Relaxed structures from a DFT study of Cu substituting for Al at the coincidence interface of Al-terminated θ-CuAl2(001) with O-terminated α-quartz SiO2(0001)

They can include metastable forms and reference structures, such as a clean host or a free molecule. Learned potentials proposed many of the starting structures, and made any amorphous part.

A periodic cell (Al63Cu33), relaxed in r2SCAN:
96
Lattice="12.0028 0 0 0 12.0028 0 0 0 9.5995" pbc="T T T"
Al 2.078 0.96 0.005
Al 8.078 0.962 0.003
Al 5.096 2.041 0.006
Al 11.164 2.136 0.004
Cu 1.016 3.992 -0.001
Al 6.998 3.958 0.003
Al 3.961 5.021 0.006
Al 9.989 5.055 0.001
Al 2.045 6.939 0.002
Al 8.059 6.962 0.002
Al 5.066 8.041 0.003
Al 11.069 8.071 0.003
Al 0.983 9.975 0.003
Al 6.979 9.956 0.002
Al 3.987 11.036 0.002
Al 9.986 11.055 0.004
Cu 0.027 0.021 1.202
Cu 3.052 2.973 1.2
Cu 9.047 3.004 1.2
Cu 6.017 5.996 1.203
Cu 12.002 6.03 1.198
Cu 3.021 8.994 1.202
Cu 9.021 9.007 1.204
Cu 6.032 11.999 1.204
Al 2.025 5 2.324
Al 3.987 0.95 2.402
Al 9.99 0.964 2.393
Al 6.997 2.047 2.401
Al 0.998 2.067 2.385
Al 5.074 3.951 2.405
Al 11.097 3.973 2.381
Al 8.069 5.048 2.403
Al 3.952 6.928 2.4
Al 9.975 6.961 2.402
Al 6.977 8.045 2.407
Al 0.975 8.051 2.404
Al 5.071 9.955 2.405
Al 11.073 9.973 2.403
Al 2.071 11.047 2.404
Al 8.077 11.053 2.402
Cu 0.032 0.017 3.603
Cu 6.032 0.004 3.604
Cu 3.031 3.003 3.602
Cu 9.044 3.011 3.601
Cu 0.027 6.006 3.601
Cu 6.017 6.001 3.602
Cu 3.026 8.995 3.601
Cu 9.031 9.007 3.604
Al 2.079 0.959 4.804
Al 8.082 0.964 4.802
Al 5.077 2.05 4.804
Al 11.088 2.063 4.803
Al 1.002 3.977 4.803
Al 6.986 3.956 4.802
Al 3.975 5.044 4.803
Al 9.985 5.056 4.801
Al 2.069 6.952 4.802
Al 8.06 6.965 4.804
Al 5.072 8.045 4.804
Al 11.076 8.05 4.803
Al 0.98 9.963 4.803
Al 6.983 9.96 4.802
Al 3.988 11.038 4.803
Al 9.987 11.058 4.804
Cu 0.034 0.016 6.005
Cu 6.034 0.003 6.001
Cu 3.029 3.003 6.006
Cu 9.043 3.011 6.004
Cu 0.028 6.006 6.004
Cu 6.019 6 6.004
Cu 3.025 8.996 6.004
Cu 9.029 9.008 6.002
Al 3.986 0.948 7.202
Al 9.99 0.965 7.211
Al 6.998 2.047 7.202
Al 0.997 2.068 7.226
Al 5.075 3.951 7.202
Al 11.096 3.973 7.223
Al 8.068 5.047 7.204
Al 3.953 6.93 7.205
Al 9.974 6.962 7.202
Al 6.978 8.044 7.201
Al 0.976 8.05 7.2
Al 5.072 9.954 7.2
Al 11.075 9.973 7.205
Al 2.071 11.047 7.204
Al 8.076 11.053 7.204
Al 2.025 5.002 7.284
Cu 0.026 0.021 8.406
Cu 3.056 2.973 8.408
Cu 9.049 3.004 8.403
Cu 6.015 5.997 8.405
Cu 11.999 6.032 8.405
Cu 3.022 8.992 8.403
Cu 9.024 9.008 8.402
Cu 6.03 12 8.402

A periodic cell (Al59Cu31O60Si25), relaxed in r2SCAN with the first 33 atoms held:
175
Lattice="6.0007 6.0007 0 -12.0015 6.0007 0 0.1169 0.6609 22.6178" pbc="T T T"
Al 0.619 3.66 0.053
Al -5.55 5.508 0.087
Al 3.239 3.536 0.199
Al -7.924 4.222 0.271
Cu -5.971 8.107 0.367
Cu 0.267 1.267 0.821
Al 4.254 6.035 0.824
Al -0.19 6.169 0.822
Cu -5.81 2.96 0.87
Al -7.875 6.956 1.012
Cu -3.74 4.125 1.244
Al -4.161 9.247 1.242
Si 0.973 8.276 19.82
Si -8.948 5.575 20.029
Si -3.844 6.82 20.084
Si -0.735 3.488 20.204
Si -7.188 10.127 20.227
O -0.461 8.734 20.315
O -10.153 6.341 20.795
O -2.442 6.659 20.939
O -5.091 6.608 21.023
O 2.003 7.923 21.016
O -8.457 9.69 21.11
O -2.273 10.514 21.092
O 0.512 3.317 21.195
O -2.027 3.926 21.155
Al -1.923 8.589 21.187
O -5.868 10.186 21.176
Cu -9.641 8.009 22.038
Al -5.25 11.638 22.083
Al -3.192 2.905 22.272
Al -2.028 5.475 22.258
Cu 2.129 6.307 22.436
Cu -2.001 7.807 1.085
Cu -9.867 5.68 1.41
Cu -1.136 3.618 1.75
Cu -4.196 6.752 1.759
Cu 1.941 7.042 1.811
Cu -7.153 9.707 1.953
Al -2.225 5.673 2.863
Al 0.862 4.805 2.993
Al -5.189 4.771 3.102
Al -6.123 7.707 3.102
Al -0.203 7.723 3.115
Al -0.253 1.666 3.16
Al 2.757 2.863 3.23
Al -3.176 2.851 3.262
Al 3.819 5.663 3.35
Al -8.069 5.756 3.301
Al -2.993 8.572 3.334
Al -5.038 10.52 3.385
Cu -7.084 3.734 4.232
Cu -1.097 3.769 4.246
Cu -10.177 6.715 4.171
Cu -4.14 6.692 4.338
Cu 1.838 6.757 4.284
Cu -7.137 9.688 4.421
Al -2.061 1.705 5.501
Al 0.931 2.725 5.483
Al -5.047 2.818 5.465
Al -3.119 4.722 5.479
Al -6.154 5.785 5.499
Al -0.136 5.762 5.466
Al -8.133 7.672 5.525
Al -3.194 10.624 5.512
Al -6.208 11.781 5.543
Al 2.751 4.652 5.629
Al -2.053 7.606 5.579
Al -5.116 8.731 5.602
Cu -1.105 9.714 6.59
Cu -1.057 3.746 6.651
Cu -10.142 6.674 6.691
Cu 1.903 6.765 6.722
Cu -4.123 6.734 6.776
Cu -7.218 9.717 6.851
Al -7.968 5.819 7.681
Al -3.115 2.871 7.762
Al -0.164 7.623 7.758
Al -5.051 4.729 7.923
Al -2.142 5.735 7.932
Al 3.905 5.84 7.939
Al -3.135 8.764 7.911
Al -5.174 10.619 7.868
Al -0.089 1.694 7.972
Al 0.877 4.84 8
Al -9.291 8.733 7.985
Al -6.072 7.841 8.057
Cu -1.026 9.613 8.892
Cu -1.144 3.754 9.04
Cu -10.078 6.399 9.111
Cu 1.984 7.04 9.174
Cu -4.078 6.867 9.321
Cu -7.281 9.836 9.39
Cu -6.342 5.911 9.68
Al -8.103 7.535 10.073
Al -8.468 4.833 10.228
Al 0.507 8.587 10.342
Al -2.174 7.982 10.401
Al -2.474 2.463 10.566
Al 0.668 4.058 10.622
Al -5.553 11.039 10.602
Al 3.314 5.606 10.66
Al -1.86 5.301 10.838
Al -5.635 8.025 10.928
Al 1.435 1.722 11.055
O -2.506 9.578 11.582
O -2.867 3.94 11.707
O -5.011 9.649 11.712
O 2.026 5.123 11.817
O 3.992 7.054 11.778
O -8.905 7.646 11.806
O -5.406 3.448 11.857
O -0.4 5.014 11.914
O -11.53 6.394 11.916
O -6.381 7.628 12.489
Si -4.194 4.017 12.706
Si -3.696 9.496 12.69
Si -0.793 0.819 12.872
Si 0.836 5.426 12.897
Si -7.85 7.841 13.046
O -4.364 5.545 13.21
O -3.557 8.053 13.374
O 0.633 6.909 13.484
O -0.462 2.195 13.613
O -8.135 9.32 13.643
O -3.692 10.699 13.745
O 4.988 5.634 13.926
O -3.97 3.075 14.018
O 0.982 4.357 14.102
Si -3.876 6.707 14.217
O -8.182 6.799 14.224
Si 1.159 7.886 14.685
Si -7.428 10.278 14.719
Si 0.078 3.195 14.773
Si -8.86 5.51 14.877
O -2.51 6.193 14.93
O -4.98 7.077 15.332
O -1.198 3.896 15.438
O -7.721 4.528 15.432
O -6.183 9.47 15.376
O 2.124 6.964 15.571
O -0.053 8.503 15.57
O 0.953 2.359 15.82
O 3.561 4.712 15.883
O -9.883 5.992 16.024
Si -1.978 5.16 16.064
Si -5.651 8.214 16.265
Si -0.855 9.618 16.437
Si 2.71 5.876 16.604
O -3.235 4.503 16.821
Si -10.483 7.252 16.854
O -0.975 5.987 17.024
O -6.838 7.465 17.068
O -5.823 4.565 17.24
O -4.535 8.804 17.274
O 1.5 5.101 17.356
O -1.912 8.941 17.479
O 3.677 6.741 17.55
O -11.691 6.693 17.761
O -9.326 7.942 17.757
Si -4.37 4.638 17.949
Si 0.197 5.709 18.115
Si -3.324 9.225 18.224
Si -7.811 7.79 18.329
Si 4.915 6.802 18.573
O -4.06 6.056 18.682
O -3.454 10.748 18.721
O 0.738 7.05 18.79
O -4.257 3.453 19.008
O -7.15 9.121 18.954
O -0.435 4.695 19.18
O -1.129 2.193 19.363
O -7.848 6.631 19.463
O 4.712 5.627 19.635
O -3.398 8.384 19.656

A periodic cell (Al59Cu31O60Si25), relaxed in r2SCAN with the first 33 atoms held:
175
Lattice="6.0007 6.0007 0 -12.0015 6.0007 0 0.1169 0.6609 22.6178" pbc="T T T"
Al 0.619 3.66 0.053
Al -5.55 5.508 0.087
Al 3.239 3.536 0.199
Al -7.924 4.222 0.271
Cu -5.971 8.107 0.367
Cu 0.267 1.267 0.821
Al 4.254 6.035 0.824
Al -0.19 6.169 0.822
Cu -5.81 2.96 0.87
Al -7.875 6.956 1.012
Cu -3.74 4.125 1.244
Al -4.161 9.247 1.242
Si 0.973 8.276 19.82
Si -8.948 5.575 20.029
Si -3.844 6.82 20.084
Si -0.735 3.488 20.204
Si -7.188 10.127 20.227
O -0.461 8.734 20.315
O -10.153 6.341 20.795
O -2.442 6.659 20.939
O -5.091 6.608 21.023
O 2.003 7.923 21.016
O -8.457 9.69 21.11
O -2.273 10.514 21.092
O 0.512 3.317 21.195
O -2.027 3.926 21.155
Al -1.923 8.589 21.187
O -5.868 10.186 21.176
Cu -9.641 8.009 22.038
Al -5.25 11.638 22.083
Al -3.192 2.905 22.272
Al -2.028 5.475 22.258
Cu 2.129 6.307 22.436
Cu -2.002 7.806 1.083
Cu -9.874 5.682 1.413
Cu -1.146 3.575 1.745
Cu -4.191 6.745 1.752
Cu 1.932 7.02 1.819
Cu -7.169 9.68 1.97
Al -2.224 5.646 2.86
Al 0.843 4.773 2.991
Al -5.204 4.757 3.083
Al -6.125 7.678 3.101
Al -0.211 7.692 3.116
Al -0.264 1.619 3.162
Al 2.744 2.839 3.238
Al -3.198 2.823 3.261
Al -8.075 5.73 3.288
Al -3.008 8.552 3.334
Al 3.8 5.624 3.351
Al -5.046 10.491 3.391
Cu -7.088 3.705 4.217
Cu -1.109 3.719 4.238
Cu -10.181 6.68 4.169
Cu -4.145 6.662 4.325
Cu 1.824 6.717 4.298
Cu -7.14 9.656 4.436
Al -2.084 1.651 5.499
Al 0.928 2.682 5.489
Al -5.061 2.773 5.476
Al -3.134 4.682 5.462
Al -0.161 5.723 5.463
Al -6.163 5.758 5.474
Al -8.139 7.639 5.527
Al -3.191 10.596 5.507
Al -2.067 7.576 5.571
Al -5.111 8.696 5.609
Al -6.214 11.749 5.56
Al 2.759 4.602 5.652
Cu -1.089 3.688 6.624
Cu -1.122 9.684 6.579
Cu -10.129 6.629 6.685
Cu -4.13 6.687 6.763
Cu 1.89 6.693 6.753
Cu -7.202 9.666 6.871
Al -7.925 5.777 7.693
Al -3.14 2.778 7.78
Al -5.053 4.661 7.814
Al -0.176 7.58 7.751
Al 0.879 4.715 7.928
Al -2.152 5.658 7.93
Al -5.147 10.579 7.859
Al -0.048 1.623 7.974
Al 3.917 5.775 7.991
Al -9.245 8.651 8.038
Al -3.124 8.673 7.973
Al -6.043 7.766 8.078
Cu -1.001 9.605 8.881
Cu -1.166 3.63 8.982
Cu -9.99 6.33 9.092
Cu 1.975 6.943 9.239
Cu -4.121 6.681 9.319
Cu -7.207 9.742 9.419
Cu -1.794 7.412 9.774
Al -7.926 7.313 10.048
Al -8.528 4.658 10.236
Al -5.929 5.324 10.283
Al 0.365 8.398 10.429
Al 0.655 3.897 10.466
Al -2.463 2.422 10.568
Al -5.495 11.027 10.592
Al 3.344 5.543 10.749
Al -1.734 5.233 10.805
Al -5.518 8.055 10.918
Al -10.417 7.67 11.027
O -5.356 3.913 11.526
O -4.817 9.635 11.625
O -2.777 3.923 11.733
O 4.141 7.08 11.703
O -8.767 7.583 11.739
O -0.201 4.929 11.8
O -11.406 6.377 11.913
O -2.356 10.194 11.919
O 2.316 5.256 12.143
O -6.278 7.659 12.485
Si -4.154 4.134 12.618
Si -3.584 9.626 12.748
Si -0.702 0.785 12.836
Si 0.927 5.377 12.912
Si -7.772 7.758 13.028
O -4.256 5.625 13.195
O -3.403 8.113 13.292
O 0.49 6.831 13.509
O -0.404 2.107 13.677
O -8.129 9.182 13.705
O -4.206 3.053 13.806
O 5.02 5.529 13.781
O -3.914 10.618 13.979
O 0.964 4.314 14.129
O -8.135 6.627 14.106
Si -3.807 6.829 14.184
Si 1.045 7.873 14.631
Si -7.448 10.261 14.677
Si 0.031 3.193 14.801
Si -8.927 5.499 14.915
O -2.502 6.294 14.978
O -4.972 7.198 15.239
O -1.302 3.922 15.32
O -7.815 4.516 15.524
O 2.108 7.076 15.534
O -6.232 9.536 15.46
O -0.115 8.515 15.557
O 3.509 4.805 15.757
O 0.832 2.461 15.978
Si -1.998 5.185 16.045
O -9.862 6.159 16.039
Si -5.652 8.253 16.26
Si 2.711 5.958 16.539
Si -0.891 9.612 16.468
O -3.259 4.526 16.796
Si -10.492 7.345 16.927
O -0.958 5.949 17.014
O -6.824 7.463 17.061
O -5.836 4.562 17.243
O 1.534 5.166 17.321
O -4.521 8.798 17.278
O 3.728 6.774 17.482
O -1.897 8.905 17.539
O -9.309 8.031 17.8
Si -4.379 4.639 17.943
O -11.645 6.706 17.856
Si 0.218 5.704 18.104
Si -3.323 9.218 18.24
Si -7.789 7.798 18.331
Si 4.912 6.807 18.576
O -4.059 6.052 18.685
O -3.452 10.745 18.722
O 0.726 7.046 18.801
O -4.256 3.447 18.997
O -7.097 9.104 18.974
O -0.397 4.668 19.161
O -1.164 2.186 19.388
O -7.849 6.625 19.452
O 4.666 5.615 19.613
O -3.412 8.389 19.677

A periodic cell (Al60Cu30O60Si25), relaxed in r2SCAN with the first 33 atoms held:
175
Lattice="6.0007 6.0007 0 -12.0015 6.0007 0 0.1169 0.6609 22.6178" pbc="T T T"
Al 0.619 3.66 0.053
Al -5.55 5.508 0.087
Al 3.239 3.536 0.199
Al -7.924 4.222 0.271
Cu -5.971 8.107 0.367
Cu 0.267 1.267 0.821
Al 4.254 6.035 0.824
Al -0.19 6.169 0.822
Cu -5.81 2.96 0.87
Al -7.875 6.956 1.012
Cu -3.74 4.125 1.244
Al -4.161 9.247 1.242
Si 0.973 8.276 19.82
Si -8.948 5.575 20.029
Si -3.844 6.82 20.084
Si -0.735 3.488 20.204
Si -7.188 10.127 20.227
O -0.461 8.734 20.315
O -10.153 6.341 20.795
O -2.442 6.659 20.939
O -5.091 6.608 21.023
O 2.003 7.923 21.016
O -8.457 9.69 21.11
O -2.273 10.514 21.092
O 0.512 3.317 21.195
O -2.027 3.926 21.155
Al -1.923 8.589 21.187
O -5.868 10.186 21.176
Cu -9.641 8.009 22.038
Al -5.25 11.638 22.083
Al -3.192 2.905 22.272
Al -2.028 5.475 22.258
Cu 2.129 6.307 22.436
Cu -2.005 7.806 1.087
Cu -9.872 5.681 1.409
Cu -1.149 3.572 1.743
Cu -4.196 6.742 1.754
Cu 1.928 7.017 1.82
Cu -7.163 9.69 1.957
Al -2.228 5.642 2.856
Al 0.839 4.765 2.984
Al -5.215 4.748 3.082
Al -6.137 7.682 3.094
Al -0.217 7.698 3.114
Al -0.279 1.617 3.161
Al 2.748 2.832 3.218
Al -3.206 2.819 3.262
Al 3.784 5.626 3.341
Al -8.081 5.729 3.287
Al -3.015 8.551 3.333
Al -5.049 10.496 3.38
Cu -7.101 3.703 4.231
Cu -1.12 3.713 4.238
Cu -10.188 6.686 4.159
Cu -4.158 6.655 4.319
Cu 1.815 6.718 4.299
Cu -7.148 9.663 4.42
Al -0.171 5.713 5.439
Al -2.099 1.654 5.508
Al 0.916 2.688 5.48
Al -5.07 2.766 5.482
Al -3.147 4.674 5.457
Al -6.176 5.744 5.481
Al -8.139 7.645 5.518
Al -3.203 10.6 5.503
Al -6.216 11.759 5.546
Al 2.762 4.608 5.641
Al -2.083 7.565 5.564
Al -5.13 8.697 5.581
Cu -1.115 3.684 6.628
Cu -1.134 9.664 6.599
Cu -10.132 6.641 6.673
Cu -4.151 6.676 6.747
Cu 1.885 6.699 6.756
Cu -7.206 9.687 6.856
Al -7.942 5.774 7.691
Al -0.211 7.531 7.73
Al -3.135 2.757 7.844
Al -5.054 4.621 7.83
Al 0.887 4.675 7.842
Al -2.178 5.625 7.926
Al -3.209 8.738 7.881
Al -5.169 10.619 7.856
Al -0.023 1.644 7.99
Al 3.948 5.792 7.982
Al -6.088 7.782 8.019
Al -9.234 8.664 8.016
Cu -1.07 9.571 8.914
Cu -1.117 3.639 9.002
Cu -9.971 6.359 9.086
Cu -4.164 6.767 9.245
Cu 1.997 6.795 9.249
Cu -7.174 9.763 9.42
Al -7.905 7.37 10.031
Al -1.912 7.516 9.977
Al 0.707 8.639 10.145
Al -8.489 4.768 10.284
Al -5.922 5.403 10.256
Al 0.821 4.008 10.393
Al -2.391 2.384 10.564
Al -5.467 11.08 10.587
Al 3.391 5.497 10.809
Al -1.619 5.118 10.871
Al -5.495 8.124 10.892
Al -10.383 7.732 11.006
O -5.246 3.999 11.439
O -4.803 9.687 11.633
O 4.204 7.077 11.7
O -8.735 7.614 11.73
O -2.695 3.893 11.792
O -0.071 4.924 11.804
O -11.347 6.434 11.911
O -2.335 10.212 11.943
O 2.43 5.313 12.275
O -6.243 7.668 12.452
Si -4.106 4.155 12.609
Si -0.648 0.799 12.843
Si -3.58 9.664 12.763
Si 1.001 5.378 12.965
Si -7.732 7.767 13.015
O -4.204 5.644 13.191
O -3.4 8.145 13.292
O 0.486 6.806 13.558
O -0.384 2.115 13.701
O -8.077 9.184 13.709
O -4.25 3.067 13.778
O 5.099 5.525 13.769
O -3.91 10.652 13.993
O -8.093 6.626 14.083
O 1.006 4.296 14.166
Si -3.806 6.862 14.187
Si 1.031 7.892 14.637
Si -7.42 10.285 14.673
Si 0.024 3.212 14.822
Si -8.916 5.538 14.918
O -2.516 6.356 15.019
O -5 7.224 15.213
O -1.319 3.975 15.265
O -6.227 9.57 15.502
O -7.834 4.549 15.566
O 2.11 7.138 15.561
O -0.134 8.541 15.55
O 3.509 4.859 15.707
O 0.762 2.496 16.05
Si -2 5.214 16.044
O -9.861 6.236 16.009
Si -5.657 8.264 16.266
Si 2.721 5.991 16.528
Si -0.895 9.63 16.48
O -3.249 4.531 16.797
Si -10.503 7.375 16.947
O -0.944 5.95 17.015
O -6.831 7.469 17.058
O -5.829 4.573 17.245
O 1.553 5.184 17.312
O -4.51 8.779 17.281
O 3.754 6.782 17.475
O -1.888 8.909 17.553
O -9.311 8.057 17.812
Si -4.371 4.639 17.943
O -11.624 6.691 17.884
Si 0.233 5.701 18.102
Si -3.319 9.216 18.245
Si -7.79 7.804 18.333
Si 4.922 6.805 18.582
O -4.052 6.051 18.686
O -3.453 10.745 18.721
O 0.73 7.042 18.808
O -4.255 3.444 18.993
O -7.088 9.104 18.976
O -0.383 4.658 19.152
O -1.162 2.183 19.393
O -7.852 6.627 19.448
O 4.657 5.614 19.615
O -3.411 8.39 19.683

A periodic cell (Al59Cu31O60Si25), relaxed in r2SCAN with the first 33 atoms held:
175
Lattice="6.0007 6.0007 0 -12.0015 6.0007 0 0.1169 0.6609 22.6178" pbc="T T T"
Al 0.619 3.66 0.053
Al -5.55 5.508 0.087
Al 3.239 3.536 0.199
Al -7.924 4.222 0.271
Cu -5.971 8.107 0.367
Cu 0.267 1.267 0.821
Al 4.254 6.035 0.824
Al -0.19 6.169 0.822
Cu -5.81 2.96 0.87
Al -7.875 6.956 1.012
Cu -3.74 4.125 1.244
Al -4.161 9.247 1.242
Si 0.973 8.276 19.82
Si -8.948 5.575 20.029
Si -3.844 6.82 20.084
Si -0.735 3.488 20.204
Si -7.188 10.127 20.227
O -0.461 8.734 20.315
O -10.153 6.341 20.795
O -2.442 6.659 20.939
O -5.091 6.608 21.023
O 2.003 7.923 21.016
O -8.457 9.69 21.11
O -2.273 10.514 21.092
O 0.512 3.317 21.195
O -2.027 3.926 21.155
Al -1.923 8.589 21.187
O -5.868 10.186 21.176
Cu -9.641 8.009 22.038
Al -5.25 11.638 22.083
Al -3.192 2.905 22.272
Al -2.028 5.475 22.258
Cu 2.129 6.307 22.436
Cu -2.005 7.806 1.092
Cu -9.872 5.684 1.413
Cu -1.143 3.613 1.746
Cu -4.203 6.75 1.767
Cu 1.93 7.037 1.812
Cu -7.162 9.693 1.954
Al -2.236 5.666 2.871
Al 0.846 4.794 2.997
Al -5.196 4.766 3.104
Al -6.133 7.696 3.108
Al -0.216 7.71 3.116
Al -0.286 1.644 3.152
Al 2.743 2.848 3.213
Al -3.197 2.841 3.262
Al 3.789 5.642 3.34
Al -8.075 5.748 3.296
Al -3.017 8.56 3.344
Al -5.06 10.506 3.373
Cu -10.197 6.7 4.134
Cu -7.098 3.722 4.228
Cu -1.114 3.75 4.237
Cu 1.82 6.742 4.289
Cu -4.159 6.683 4.359
Cu -7.156 9.677 4.416
Al -2.087 1.685 5.495
Al 0.919 2.704 5.467
Al -5.065 2.794 5.467
Al -3.138 4.706 5.482
Al -6.179 5.782 5.499
Al -0.162 5.751 5.467
Al -8.164 7.669 5.511
Al -3.21 10.607 5.49
Al -6.23 11.772 5.526
Al 2.745 4.628 5.63
Al -2.082 7.593 5.596
Al -5.137 8.72 5.599
Cu -1.082 3.72 6.626
Cu -1.124 9.693 6.59
Cu -10.16 6.652 6.654
Cu 1.899 6.719 6.735
Cu -4.15 6.718 6.806
Cu -7.235 9.703 6.846
Al -7.976 5.786 7.634
Al -0.173 7.592 7.741
Al -3.122 2.811 7.77
Al -5.051 4.671 7.845
Al -5.203 10.617 7.841
Al 0.904 4.743 7.941
Al -2.155 5.713 7.945
Al -0.049 1.693 7.977
Al 3.923 5.817 7.976
Al -3.157 8.74 7.952
Al -6.072 7.831 8.055
Al -9.212 8.609 8.087
Cu -1.033 9.607 8.897
Cu -1.168 3.72 8.992
Cu -10.045 6.338 9.06
Cu 1.988 6.97 9.205
Cu -4.13 6.819 9.376
Cu -7.255 9.799 9.391
Cu -7.794 7.21 9.694
Al -8.496 4.892 10.232
Al -5.907 5.375 10.293
Al 0.497 8.492 10.327
Al -2.168 7.983 10.433
Al 0.665 3.831 10.476
Al -2.429 2.455 10.566
Al -5.543 11.043 10.574
Al 3.316 5.564 10.736
Al -1.723 5.298 10.819
Al -5.819 8.143 10.918
Al -10.256 7.63 11.068
O -5.333 3.947 11.517
O -2.529 9.59 11.556
O -2.761 3.961 11.736
O 4.08 7.098 11.713
O -5.03 9.672 11.727
O -0.19 4.938 11.779
O -11.494 6.402 11.809
O 2.314 5.244 12.133
O -9.035 7.371 12.23
O -6.375 7.602 12.493
Si -4.138 4.139 12.624
Si -3.702 9.548 12.692
Si -0.719 0.804 12.808
Si 0.93 5.379 12.905
O -4.279 5.617 13.223
Si -7.816 7.725 13.173
O -3.526 8.128 13.412
O 0.493 6.832 13.5
O -0.413 2.148 13.613
O -8.084 9.221 13.749
O -3.639 10.78 13.707
O -4.195 3.042 13.796
O 5.06 5.571 13.808
O 0.962 4.326 14.131
Si -3.834 6.784 14.249
O -7.877 6.689 14.425
Si 1.076 7.852 14.626
Si -7.375 10.283 14.701
Si 0.045 3.178 14.777
Si -8.825 5.502 14.919
O -2.482 6.26 14.967
O -4.963 7.107 15.342
O -1.28 3.887 15.352
O -6.127 9.526 15.428
O 2.159 7.033 15.486
O -1.871 10.374 15.543
O -0.063 8.477 15.592
O 3.62 4.809 15.833
O 0.86 2.398 15.913
O -9.912 6.053 15.976
Si -1.982 5.16 16.051
Si -5.631 8.238 16.286
Si 2.741 5.95 16.544
Si -0.875 9.556 16.494
O -3.257 4.521 16.797
Si -10.498 7.268 16.87
O -0.951 5.939 17.016
O -6.809 7.476 17.09
O -5.84 4.556 17.235
O 1.543 5.163 17.305
O -4.494 8.789 17.294
O 3.693 6.808 17.517
O -1.859 8.857 17.592
O -11.669 6.671 17.807
O -9.316 7.947 17.752
Si -4.383 4.641 17.94
Si 0.232 5.699 18.101
Si -7.804 7.792 18.332
Si -3.297 9.207 18.253
Si 4.912 6.805 18.571
O -4.061 6.055 18.683
O -3.423 10.743 18.713
O 0.734 7.044 18.799
O -4.263 3.453 18.998
O -7.141 9.118 18.963
O -0.386 4.669 19.163
O -1.135 2.183 19.384
O -7.851 6.638 19.473
O 4.676 5.619 19.618
O -3.413 8.394 19.697
